Relaxed structures from a DFT study of an O vacancy holding one H in amorphous InGaZnO4 (cooled at 270 K/ps)

They can include metastable forms and reference structures, such as a clean host or a free molecule. Learned potentials proposed many of the starting structures, and made any amorphous part.

A periodic cell (24 Ga, 1 H, 24 In, 95 O and 24 Zn atoms, charge +1), relaxed in r2SCAN:
168
Lattice="13.0541 0 0 0 13.0541 0 0 0 13.0541" pbc="T T T"
O 12.484 9.882 0.034
O 11.235 4.279 0.201
O 9.74 2.035 0.294
O 4.351 11.833 0.305
In 4.716 6.825 0.455
O 9.958 11.805 0.462
O 7.209 10.263 0.649
O 9.649 8.185 0.757
Zn 3.763 3.445 1.039
Zn 6.759 4.591 1.011
O 0.024 2.378 1.135
O 0.32 12.205 1.081
In 2.528 12.691 1.051
O 2.177 10.001 1.159
Ga 11.244 2.703 1.259
O 4.743 9.201 1.253
Zn 9.425 0.365 1.36
O 8.8 4.866 1.37
In 9.149 10.119 1.353
Ga 0.417 10.19 1.619
Zn 6.64 1.675 1.721
O 6.307 6.328 1.718
O 3.088 1.613 1.793
Zn 12.362 7.035 1.76
Zn 9.413 6.662 1.945
In 5.61 11.054 1.926
O 5.68 3.315 2.024
O 0.454 5.252 1.98
O 3.109 7.004 1.979
Ga 3.167 8.847 2.213
O 5.775 0.089 2.506
O 13.035 8.623 2.528
O 11.051 0.625 2.561
O 8.291 1.213 2.69
In 1.457 2.519 2.717
O 2.885 4.182 2.75
Ga 12.594 12.788 2.695
Ga 2.043 5.822 2.836
O 3.183 12.065 2.921
O 10.985 3.302 3.004
Zn 9.147 4.207 3.132
O 11.051 6.404 3.088
O 10.051 9.991 3.189
Zn 4.115 0.668 3.436
O 0.052 11.103 3.374
Ga 6.662 6.431 3.487
Zn 4.679 3.826 3.635
O 6.91 10.908 3.615
O 8.46 6.111 3.723
O 0.716 0.684 3.802
In 12.389 4.798 3.788
O 3.408 9.023 3.966
In 11.96 9.332 4.148
In 9.955 1.547 4.16
O 6.291 8.061 4.213
Zn 1.771 12.014 4.162
In 7.081 13.044 4.191
O 5.246 5.561 4.367
O 1.06 6.273 4.351
O 4.009 2.248 4.649
O 0.765 3.283 4.62
Ga 9.449 10.858 4.684
O 9.091 12.647 4.691
O 9.053 3.336 4.818
Ga 6.707 9.669 4.97
In 10.007 6.48 5.131
In 4.458 7.513 5.117
O 5.127 12.807 5.295
Zn 13.004 1.657 5.424
Zn 2.393 9.711 5.427
O 6.905 1.795 5.487
O 11.442 5.033 5.605
O 10.949 8.247 5.617
O 11.119 10.903 5.598
O 0.495 9.098 5.653
Ga 1.226 7.335 5.837
O 8.327 9.923 5.811
O 2.416 11.552 5.93
O 11.198 1.422 5.971
In 2.549 3.089 6.033
O 5.263 9.72 6.115
Ga 5.26 1.378 6.196
Ga 7.896 3.182 6.207
O 3.2 5.056 6.286
Zn 5.061 4.904 6.404
O 2.873 8.016 6.352
Zn 4.449 11.48 6.518
Zn 10.698 12.536 6.513
O 6.835 4.516 6.787
O 1.323 1.365 6.881
O 9.002 6.914 6.9
Zn 9.53 8.782 6.892
Zn 12.359 10.106 6.923
O 5.404 6.863 7.028
Zn 1.174 12.485 7.103
O 9.228 0.366 7.341
O 4.265 2.519 7.262
In 12.511 4.701 7.274
O 0.722 6.469 7.379
O 12.32 12.128 7.68
Ga 10.354 1.835 7.794
O 8.972 3.117 7.795
O 1.305 3.8 7.824
In 7.303 6.359 7.822
O 5.909 0.476 7.885
Zn 2.457 5.5 8.026
In 5.007 8.675 7.99
Zn 7.688 12.907 8.195
O 11.766 3.031 8.362
O 4.414 10.711 8.464
Ga 1.228 2.157 8.648
O 12.635 9.201 8.625
Zn 12.609 7.329 8.713
O 9.733 9.689 8.654
O 6.959 8.361 8.773
O 1.83 11.867 8.756
In 4.777 1.676 9.118
O 11.803 5.69 9.066
O 3.245 8.218 9.094
In 2.36 10.004 9.263
O 7.277 11.34 9.332
Ga 12.111 12.855 9.407
O 10.628 0.896 9.463
Ga 8.482 3.667 9.494
Ga 8.063 9.652 9.459
O 7.517 5.205 9.559
Ga 11.239 9.796 9.71
O 0.469 0.936 9.835
O 2.772 2.038 9.767
O 3.033 5.416 9.838
Ga 5.492 11.343 9.834
Ga 11.652 4.096 9.947
O 8.015 2.048 10.374
In 2.43 12.886 10.448
O 11.74 11.381 10.487
O 4.686 12.923 10.456
O 5.257 2.964 10.64
Zn 3.24 7.083 10.628
O 9.994 3.733 10.71
H 0.897 8.43 10.895
O 11.186 8.496 11.04
O 12.997 3.693 11.083
O 2.432 10.841 11.147
In 3.448 3.916 11.175
In 10.021 1.607 11.315
Zn 7.302 6.04 11.298
O 8.415 9.168 11.257
O 5.484 10.137 11.263
Ga 6.769 2.642 11.629
O 9.242 6.213 11.776
O 11.847 0.762 12.022
Ga 9.679 7.94 11.972
Ga 12.841 8.413 12
In 0.575 1.918 12.107
O 6.297 7.423 12.138
Ga 6.779 9.197 12.227
Zn 5.233 0.066 12.33
O 2.118 0.573 12.309
O 7.553 4.182 12.273
O 3.35 7.85 12.276
In 3.66 9.916 12.504
In 11.843 11.83 12.584
O 2.017 3.601 12.685
Ga 9.491 4.586 12.661
O 6.486 1.325 12.847
O 4.536 4.784 12.842
In 0.221 4.817 12.922
O 12.729 6.85 12.922

A periodic cell (24 Ga, 1 H, 24 In, 95 O and 24 Zn atoms, charge +1), relaxed in HSE06:
168
Lattice="13.0541 0 0 0 13.0541 0 0 0 13.0541" pbc="T T T"
O 12.531 9.893 -0.001
O 11.222 4.312 0.204
O 9.779 2.027 0.299
O 4.34 11.849 0.32
In 4.707 6.824 0.436
O 9.979 11.795 0.473
O 7.216 10.273 0.665
O 9.641 8.198 0.769
Zn 3.762 3.455 1.035
Zn 6.766 4.603 1.024
O 0.01 2.385 1.136
O 0.309 12.199 1.089
In 2.519 12.706 1.059
O 4.747 9.228 1.249
O 2.18 9.998 1.164
Ga 11.242 2.751 1.262
Zn 9.461 0.371 1.374
O 8.798 4.867 1.376
In 9.15 10.129 1.358
Ga 0.421 10.192 1.608
Zn 6.643 1.678 1.729
O 6.282 6.335 1.716
O 3.064 1.627 1.773
Zn 12.362 7.025 1.753
In 5.61 11.07 1.923
O 5.679 3.324 2.02
O 0.444 5.251 1.964
Zn 9.405 6.664 1.954
O 3.101 7.013 1.956
Ga 3.181 8.847 2.201
O 5.767 0.098 2.519
O 12.98 8.641 2.502
O 11.045 0.596 2.615
O 8.291 1.203 2.691
In 1.448 2.522 2.708
O 2.873 4.187 2.724
Ga 12.593 12.776 2.704
Ga 2.038 5.821 2.804
O 3.172 12.102 2.919
O 10.989 3.307 3.011
O 11.044 6.388 3.087
Zn 9.166 4.215 3.15
O 10.03 10.027 3.194
Zn 4.11 0.703 3.424
O 0.06 11.094 3.373
Ga 6.654 6.443 3.479
Zn 4.663 3.842 3.625
O 6.878 10.927 3.613
O 8.45 6.109 3.732
O 0.715 0.685 3.79
In 12.396 4.799 3.787
O 3.413 9.047 3.947
In 11.937 9.345 4.127
In 9.938 1.528 4.174
O 6.308 8.08 4.188
Zn 1.769 12.023 4.161
In 7.068 13.048 4.191
O 1.059 6.251 4.322
O 5.225 5.598 4.356
O 3.998 2.265 4.632
O 0.766 3.279 4.596
Ga 9.453 10.879 4.705
O 9.058 12.653 4.705
O 9.05 3.313 4.826
Ga 6.714 9.683 4.952
In 10.013 6.492 5.122
In 4.484 7.584 5.11
O 5.149 12.791 5.339
Zn 13.003 1.663 5.406
Zn 2.328 9.662 5.394
O 6.892 1.794 5.485
O 11.464 5.071 5.602
O 10.889 8.285 5.577
O 0.457 9.032 5.629
O 11.131 10.918 5.592
Ga 1.221 7.281 5.822
O 8.314 9.941 5.809
O 2.389 11.5 5.92
O 11.2 1.421 5.966
In 2.56 3.043 6.025
O 5.262 9.683 6.097
Ga 7.882 3.176 6.204
Ga 5.297 1.331 6.259
O 3.204 4.983 6.325
O 2.859 7.973 6.304
Zn 5.066 4.964 6.36
Zn 4.408 11.429 6.47
Zn 10.764 12.543 6.534
O 6.823 4.512 6.776
O 1.32 1.348 6.861
O 9 6.897 6.885
Zn 9.484 8.774 6.894
Zn 12.329 10.043 6.902
O 5.443 6.887 7.007
Zn 1.184 12.469 7.123
O 4.2 2.391 7.277
In 12.488 4.693 7.284
O 9.274 0.333 7.364
O 0.72 6.437 7.372
O 12.35 12.107 7.714
Ga 10.336 1.834 7.796
O 8.928 3.083 7.806
O 1.265 3.762 7.823
In 7.319 6.332 7.812
O 5.993 0.54 7.948
Zn 2.431 5.432 8.038
In 5.077 8.676 7.995
Zn 7.741 12.904 8.245
O 11.701 3.057 8.354
O 4.507 10.705 8.459
Ga 1.266 2.119 8.632
O 12.589 9.177 8.608
Zn 12.643 7.313 8.724
O 9.724 9.678 8.661
O 1.986 11.906 8.729
O 6.996 8.348 8.78
In 4.778 1.671 9.147
O 11.816 5.683 9.079
O 3.303 8.251 9.068
In 2.496 10.056 9.259
O 7.31 11.341 9.377
Ga 12.094 12.861 9.425
O 10.628 0.916 9.481
Ga 8.475 3.657 9.504
Ga 8.075 9.648 9.486
O 7.52 5.201 9.553
Ga 11.233 9.79 9.708
O 0.479 0.915 9.809
O 2.775 2.03 9.786
Ga 11.636 4.094 9.947
O 2.998 5.424 9.857
Ga 5.528 11.359 9.856
O 8.022 2.056 10.409
O 11.719 11.377 10.486
In 2.431 12.901 10.466
O 4.694 12.922 10.468
Zn 3.225 7.116 10.6
O 5.246 2.971 10.654
O 9.983 3.742 10.719
H 0.879 8.384 10.846
O 12.95 3.67 11.106
O 11.175 8.508 11.055
O 2.454 10.849 11.143
In 3.438 3.932 11.177
In 10.037 1.625 11.326
Zn 7.303 6.051 11.291
O 8.407 9.171 11.28
O 5.491 10.159 11.287
Ga 6.762 2.654 11.639
O 9.233 6.232 11.785
O 11.858 0.741 11.993
Ga 9.675 7.954 11.988
Ga 12.843 8.407 11.983
In 0.561 1.92 12.12
O 6.297 7.432 12.146
Zn 5.239 0.067 12.34
O 2.078 0.559 12.316
O 7.546 4.193 12.279
O 3.372 7.873 12.257
Ga 6.773 9.205 12.251
In 3.661 9.931 12.516
In 11.844 11.823 12.578
O 1.994 3.608 12.656
Ga 9.48 4.609 12.662
O 4.505 4.799 12.831
O 6.476 1.341 12.853
In 0.212 4.822 12.907
O 12.748 6.848 12.91

A periodic cell (24 Ga, 24 In, 96 O and 24 Zn atoms), relaxed in r2SCAN:
168
Lattice="13.0541 0 0 0 13.0541 0 0 0 13.0541" pbc="T T T"
O 11.21 4.266 0.219
O 9.749 1.992 0.301
O 4.339 11.813 0.288
In 4.699 6.819 0.438
O 9.987 11.773 0.469
O 7.192 10.287 0.647
O 9.633 8.184 0.77
Zn 3.752 3.43 1.04
Zn 6.724 4.582 1.001
In 2.514 12.649 1.035
O 0.023 2.388 1.112
O 0.305 12.178 1.077
O 2.187 10.008 1.193
Ga 11.238 2.686 1.264
O 4.742 9.199 1.259
Zn 9.444 0.332 1.374
O 8.778 4.856 1.372
In 9.115 10.117 1.367
Ga 0.421 10.155 1.603
Zn 6.648 1.676 1.718
O 6.28 6.315 1.715
O 3.065 1.594 1.771
Zn 12.338 6.976 1.789
In 5.576 11.061 1.932
O 5.67 3.304 2.038
O 0.445 5.22 2.021
Zn 9.386 6.654 1.952
O 3.093 6.987 1.996
Ga 3.174 8.829 2.216
O 5.771 0.1 2.506
O 12.972 8.605 2.499
O 11.058 0.605 2.576
O 8.299 1.207 2.683
In 1.448 2.504 2.714
Ga 12.592 12.753 2.701
O 2.877 4.171 2.754
Ga 2.036 5.812 2.875
O 3.214 12.069 2.911
O 10.979 3.282 3.011
Zn 9.143 4.206 3.133
O 11.021 6.352 3.103
O 10.034 10.012 3.191
Zn 4.11 0.696 3.414
O 0.064 11.072 3.367
Ga 6.633 6.429 3.481
Zn 4.67 3.832 3.649
O 6.903 10.918 3.606
O 8.432 6.103 3.722
O 0.721 0.658 3.791
In 12.383 4.77 3.833
O 3.353 9.022 3.973
In 11.943 9.328 4.138
Zn 1.795 11.996 4.148
In 7.073 -0.001 4.194
In 9.954 1.552 4.168
O 6.304 8.076 4.179
O 5.217 5.585 4.376
O 1.042 6.253 4.392
O 3.995 2.245 4.635
O 0.757 3.249 4.617
Ga 9.441 10.869 4.696
O 9.082 12.659 4.696
O 9.058 3.355 4.832
Ga 6.7 9.679 4.963
In 9.976 6.465 5.141
In 4.476 7.601 5.15
O 5.171 12.806 5.334
Zn 13.024 1.612 5.44
O 6.886 1.846 5.448
Zn 2.364 9.702 5.473
O 11.437 5.05 5.643
O 10.877 8.263 5.573
O 0.462 9.069 5.648
O 11.119 10.918 5.587
O 8.307 9.948 5.822
Ga 1.21 7.317 5.887
O 2.422 11.553 5.91
O 11.204 1.435 5.966
In 2.539 3.053 6.03
O 5.217 9.658 6.056
Ga 5.297 1.369 6.244
Ga 7.876 3.213 6.208
O 3.187 5.014 6.306
Zn 5.048 4.968 6.387
O 2.852 8.009 6.378
Zn 4.465 11.463 6.512
Zn 10.717 12.551 6.517
O 6.813 4.549 6.793
O 1.33 1.31 6.894
O 8.956 6.912 6.896
Zn 9.495 8.772 6.89
Zn 12.332 10.091 6.905
O 5.357 6.904 7.072
Zn 1.221 12.424 7.169
O 9.243 0.382 7.337
O 4.195 2.434 7.269
In 12.48 4.766 7.344
O 0.739 6.478 7.456
O 12.322 12.134 7.678
Ga 10.348 1.855 7.793
O 8.946 3.123 7.8
O 1.264 3.767 7.806
In 7.253 6.407 7.849
O 6.028 0.625 7.938
Zn 2.457 5.436 8.042
In 4.908 8.744 8.051
Zn 7.75 12.954 8.299
O 11.721 3.058 8.38
O 4.61 10.832 8.362
Ga 1.249 2.131 8.648
O 12.657 9.239 8.607
O 9.721 9.679 8.647
O 6.929 8.415 8.771
O 1.845 11.669 8.776
In 4.739 1.668 9.147
Zn 12.924 7.258 9.085
O 11.815 5.703 9.153
O 3.237 8.411 9.203
O 7.352 11.407 9.448
Ga 12.097 12.842 9.403
O 10.621 0.891 9.469
Ga 8.468 3.672 9.501
Ga 8.052 9.679 9.468
In 1.722 9.757 9.516
O 7.511 5.218 9.566
Ga 11.228 9.759 9.689
O 0.493 0.876 9.811
O 2.752 2.058 9.798
Ga 5.522 11.361 9.825
O 2.924 5.44 9.873
Ga 11.64 4.095 9.985
O 8.016 2.042 10.38
In 2.417 12.749 10.431
O 11.743 11.347 10.47
O 4.652 12.912 10.461
O 5.253 2.991 10.632
Zn 2.852 7.17 10.637
O 0.888 8.025 10.601
O 9.975 3.731 10.735
O 12.974 3.639 11.116
O 11.155 8.49 11.05
In 3.446 3.954 11.172
In 10.033 1.601 11.323
Zn 7.283 6.045 11.305
O 8.4 9.18 11.267
O 5.47 10.157 11.261
O 2.232 10.791 11.276
Ga 6.755 2.641 11.621
O 9.226 6.215 11.789
O 11.866 0.727 12.003
Ga 9.641 7.946 11.981
Ga 12.795 8.312 12.011
In 0.61 1.874 12.081
O 6.313 7.433 12.165
Ga 6.756 9.215 12.229
Zn 5.196 0.076 12.331
O 2.151 0.536 12.278
O 7.543 4.176 12.272
O 3.332 7.835 12.312
In 3.639 9.889 12.472
In 11.86 11.791 12.563
O 2.031 3.583 12.692
Ga 9.475 4.587 12.664
O 6.454 1.333 12.844
O 4.552 4.765 12.855
In 0.219 4.749 12.962
O 12.703 6.779 12.957
O 12.564 9.845 13.024

A periodic cell (24 Ga, 1 H, 24 In, 95 O and 24 Zn atoms, net moment 1 μB), relaxed in r2SCAN:
168
Lattice="13.0541 0 0 0 13.0541 0 0 0 13.0541" pbc="T T T"
O 12.444 9.852 0.033
O 11.173 4.32 0.218
O 9.762 1.988 0.298
O 4.274 11.791 0.281
In 4.674 6.852 0.435
O 9.914 11.781 0.469
O 7.159 10.257 0.658
O 9.576 8.182 0.794
Zn 3.705 3.454 1.011
Zn 6.671 4.59 0.95
O 13.039 2.377 1.07
O 2.134 10.008 1.111
O 0.255 12.154 1.105
In 2.475 12.657 1.092
Ga 11.22 2.735 1.236
O 4.688 9.178 1.195
Zn 9.409 0.348 1.378
O 8.733 4.834 1.364
In 9.089 10.121 1.41
Ga 0.374 10.166 1.616
Zn 6.617 1.681 1.732
O 6.269 6.33 1.698
O 3.047 1.586 1.785
Zn 12.318 7.01 1.761
Zn 9.367 6.621 1.945
O 3.045 6.995 1.935
In 5.532 11.017 1.928
O 5.627 3.303 1.996
O 0.412 5.229 1.979
Ga 3.119 8.835 2.166
O 5.733 0.07 2.474
O 13.006 8.6 2.525
O 11.001 0.537 2.625
O 8.259 1.206 2.692
In 1.403 2.513 2.658
O 2.852 4.171 2.728
Ga 12.55 12.726 2.727
Ga 2.005 5.806 2.82
O 3.168 12.036 2.948
O 10.954 3.264 2.995
Zn 9.105 4.158 3.115
O 11.009 6.368 3.081
O 10.061 10.05 3.219
Zn 4.089 0.67 3.427
O 0.059 11.063 3.414
Ga 6.636 6.407 3.467
Zn 4.645 3.819 3.615
O 6.849 10.886 3.595
O 8.426 6.066 3.728
O 0.701 0.662 3.751
In 12.351 4.776 3.786
O 3.392 9.007 3.921
In 9.91 1.502 4.183
O 6.295 8.047 4.198
In 11.955 9.307 4.17
Zn 1.757 12.032 4.211
In 7.029 13.018 4.175
O 5.207 5.556 4.34
O 1.037 6.261 4.335
O 0.714 3.273 4.549
O 3.998 2.244 4.625
O 9.02 12.635 4.706
O 9.052 3.323 4.827
Ga 9.477 10.88 4.752
Ga 6.706 9.656 4.963
In 9.979 6.431 5.14
In 4.458 7.507 5.096
O 5.107 12.819 5.301
Zn 12.956 1.638 5.36
Zn 2.377 9.67 5.397
O 6.875 1.793 5.452
O 11.458 5.029 5.628
O 10.882 8.226 5.567
O 0.485 9.036 5.662
O 11.146 10.895 5.676
Ga 1.241 7.268 5.849
O 8.32 9.911 5.811
O 11.172 1.377 5.971
In 2.513 3.055 5.973
O 2.427 11.493 5.952
O 5.258 9.713 6.105
Ga 5.257 1.38 6.232
Ga 7.854 3.173 6.185
O 3.148 5.03 6.258
O 2.874 7.993 6.328
Zn 5.01 4.88 6.401
Zn 4.453 11.498 6.532
Zn 10.856 12.519 6.613
O 1.282 1.35 6.69
O 6.81 4.532 6.724
O 8.993 6.89 6.912
Zn 9.53 8.761 6.895
O 5.386 6.849 7.003
Zn 12.497 10.135 6.958
O 4.248 2.558 7.255
In 12.547 4.603 7.283
Zn 1.426 12.506 7.263
O 9.293 0.243 7.386
O 0.736 6.392 7.381
Ga 10.305 1.801 7.795
O 8.864 3.018 7.796
O 1.326 3.658 7.842
In 7.276 6.338 7.803
O 12.554 12.093 7.778
O 5.943 0.528 7.894
Zn 2.447 5.363 8.046
In 4.998 8.669 7.976
Zn 7.685 12.903 8.19
O 11.622 3.051 8.343
O 4.375 10.752 8.432
O 2.785 0.201 8.473
Ga 1.548 1.921 8.582
O 12.522 9.125 8.613
Zn 12.597 7.274 8.679
O 9.678 9.669 8.656
O 6.932 8.329 8.774
In 2.262 10.03 8.968
In 4.625 1.589 9.113
O 11.821 5.646 9.064
O 3.295 8.281 9.105
O 7.234 11.314 9.312
O 10.651 0.888 9.468
Ga 8.441 3.623 9.497
O 7.498 5.178 9.539
Ga 8.017 9.633 9.46
Ga 12.129 12.86 9.493
Ga 11.177 9.755 9.716
O 0.556 0.856 9.835
O 3.041 5.448 9.834
Ga 5.456 11.341 9.828
Ga 11.612 4.066 9.939
O 2.754 2.282 10.014
O 8.045 1.987 10.388
O 11.7 11.337 10.488
In 2.517 12.874 10.488
O 4.762 12.913 10.55
O 5.292 2.93 10.588
Zn 3.2 7.129 10.586
O 9.952 3.731 10.721
H 0.841 8.397 10.896
O 2.378 10.828 10.895
O 12.917 3.67 11.122
O 11.114 8.483 11.07
In 3.48 3.941 11.163
In 10.024 1.593 11.317
Zn 7.246 6.017 11.274
O 8.357 9.173 11.268
O 5.431 10.123 11.252
Ga 6.756 2.581 11.6
O 9.169 6.224 11.793
O 11.867 0.705 11.938
In 0.609 1.912 12.023
Ga 9.608 7.949 12.005
Ga 12.787 8.381 11.991
O 6.249 7.415 12.113
O 7.522 4.147 12.243
Ga 6.721 9.194 12.234
O 2.046 0.477 12.338
O 3.277 7.863 12.258
Zn 5.288 0.014 12.413
In 3.568 9.924 12.401
Ga 9.435 4.587 12.647
In 11.797 11.801 12.588
O 2.013 3.627 12.705
O 4.554 4.798 12.839
O 6.53 1.295 12.867
In 0.189 4.795 12.924
O 12.684 6.828 12.929

A periodic cell (24 Ga, 1 H, 24 In, 95 O and 24 Zn atoms, net moment 1 μB), relaxed in HSE06:
168
Lattice="13.0541 0 0 0 13.0541 0 0 0 13.0541" pbc="T T T"
O 11.168 4.342 0.216
O 9.794 1.986 0.296
O 4.271 11.805 0.296
In 4.669 6.84 0.422
O 9.935 11.771 0.472
O 7.173 10.26 0.669
O 9.574 8.191 0.796
Zn 3.696 3.463 1
Zn 6.684 4.593 0.966
O 13.033 2.383 1.078
O 2.139 9.997 1.12
O 0.251 12.151 1.109
In 2.474 12.676 1.092
Ga 11.223 2.77 1.235
O 4.699 9.204 1.2
Zn 9.443 0.354 1.383
O 8.735 4.836 1.366
In 9.101 10.126 1.404
Ga 0.381 10.169 1.607
Zn 6.618 1.674 1.731
O 6.249 6.328 1.701
O 3.026 1.6 1.767
Zn 12.321 7.003 1.76
O 3.048 7.001 1.925
In 5.547 11.032 1.921
O 5.629 3.305 1.99
O 0.406 5.234 1.967
Zn 9.361 6.625 1.952
Ga 3.14 8.836 2.163
O 5.727 0.073 2.487
O 12.944 8.624 2.506
O 10.994 0.511 2.667
O 8.258 1.188 2.693
In 1.4 2.514 2.66
O 2.84 4.177 2.702
Ga 12.553 12.723 2.729
Ga 2.002 5.809 2.797
O 3.149 12.071 2.943
O 10.96 3.266 2.996
Zn 9.131 4.17 3.128
O 11.003 6.343 3.077
O 10.04 10.081 3.218
Zn 4.082 0.695 3.419
O 0.063 11.062 3.412
Ga 6.63 6.417 3.464
Zn 4.629 3.831 3.598
O 6.822 10.903 3.601
O 0.694 0.668 3.745
O 8.419 6.068 3.735
In 12.359 4.774 3.785
O 3.39 9.017 3.914
In 9.896 1.485 4.191
O 6.3 8.061 4.179
In 11.936 9.33 4.16
Zn 1.75 12.04 4.208
In 7.017 13.024 4.177
O 5.193 5.581 4.334
O 1.039 6.253 4.314
O 0.716 3.275 4.534
O 3.978 2.262 4.608
O 8.991 12.641 4.73
O 9.05 3.299 4.828
Ga 9.469 10.894 4.76
Ga 6.707 9.664 4.951
In 9.988 6.44 5.131
In 4.474 7.555 5.092
O 5.124 12.815 5.333
Zn 12.959 1.647 5.356
Zn 2.337 9.641 5.386
O 6.87 1.791 5.462
O 10.84 8.251 5.526
O 11.476 5.055 5.623
O 0.459 9.004 5.648
O 11.141 10.9 5.67
Ga 1.235 7.242 5.834
O 8.308 9.92 5.805
O 2.407 11.466 5.947
O 11.172 1.375 5.97
In 2.528 3.027 5.981
O 5.259 9.69 6.098
Ga 7.852 3.169 6.186
Ga 5.288 1.348 6.281
O 3.156 4.982 6.289
O 2.864 7.963 6.297
Zn 5.023 4.928 6.366
Zn 4.427 11.464 6.502
Zn 10.882 12.523 6.622
O 1.288 1.347 6.689
O 6.813 4.531 6.718
O 8.995 6.88 6.898
Zn 9.505 8.758 6.889
O 5.422 6.87 6.981
Zn 12.485 10.115 6.952
O 4.223 2.486 7.264
In 12.535 4.609 7.288
Zn 1.426 12.505 7.261
O 9.321 0.225 7.42
O 0.734 6.378 7.37
Ga 10.301 1.8 7.798
O 8.847 3 7.803
O 1.298 3.637 7.841
In 7.292 6.323 7.794
O 12.559 12.085 7.787
O 5.983 0.558 7.941
In 5.044 8.668 7.977
Zn 2.429 5.324 8.058
Zn 7.711 12.892 8.227
O 11.591 3.076 8.333
O 4.411 10.741 8.431
O 2.773 0.172 8.492
Ga 1.553 1.908 8.581
O 12.492 9.117 8.603
Zn 12.628 7.27 8.687
O 9.669 9.658 8.664
O 6.951 8.318 8.778
In 2.333 10.033 8.985
In 4.624 1.581 9.131
O 11.842 5.643 9.074
O 3.349 8.284 9.093
O 7.239 11.304 9.337
O 10.671 0.913 9.48
Ga 8.445 3.619 9.501
O 7.505 5.176 9.529
Ga 8.02 9.626 9.476
Ga 12.128 12.86 9.495
Ga 11.171 9.753 9.716
O 0.557 0.852 9.833
O 3.018 5.446 9.85
Ga 5.462 11.34 9.841
Ga 11.609 4.067 9.937
O 2.761 2.276 10.004
O 8.06 2 10.412
O 11.682 11.34 10.483
In 2.505 12.874 10.497
O 5.282 2.918 10.604
Zn 3.207 7.139 10.576
O 4.751 12.905 10.55
O 9.952 3.74 10.721
H 0.824 8.358 10.849
O 2.409 10.83 10.9
O 12.882 3.648 11.141
O 11.108 8.494 11.081
In 3.467 3.936 11.154
In 10.045 1.611 11.32
Zn 7.25 6.021 11.267
O 8.349 9.169 11.28
O 5.437 10.138 11.276
Ga 6.757 2.587 11.606
O 9.166 6.235 11.796
O 11.872 0.693 11.937
In 0.596 1.909 12.04
Ga 9.606 7.956 12.01
Ga 12.791 8.375 11.979
O 6.252 7.418 12.124
O 7.52 4.154 12.248
O 2.024 0.47 12.336
O 3.304 7.88 12.251
Ga 6.718 9.195 12.252
Zn 5.288 0.014 12.405
In 3.577 9.933 12.421
Ga 9.43 4.603 12.647
In 11.801 11.795 12.58
O 1.991 3.629 12.678
O 4.523 4.805 12.821
O 6.526 1.299 12.865
In 0.185 4.798 12.912
O 12.709 6.827 12.921
O 12.492 9.866 13.051
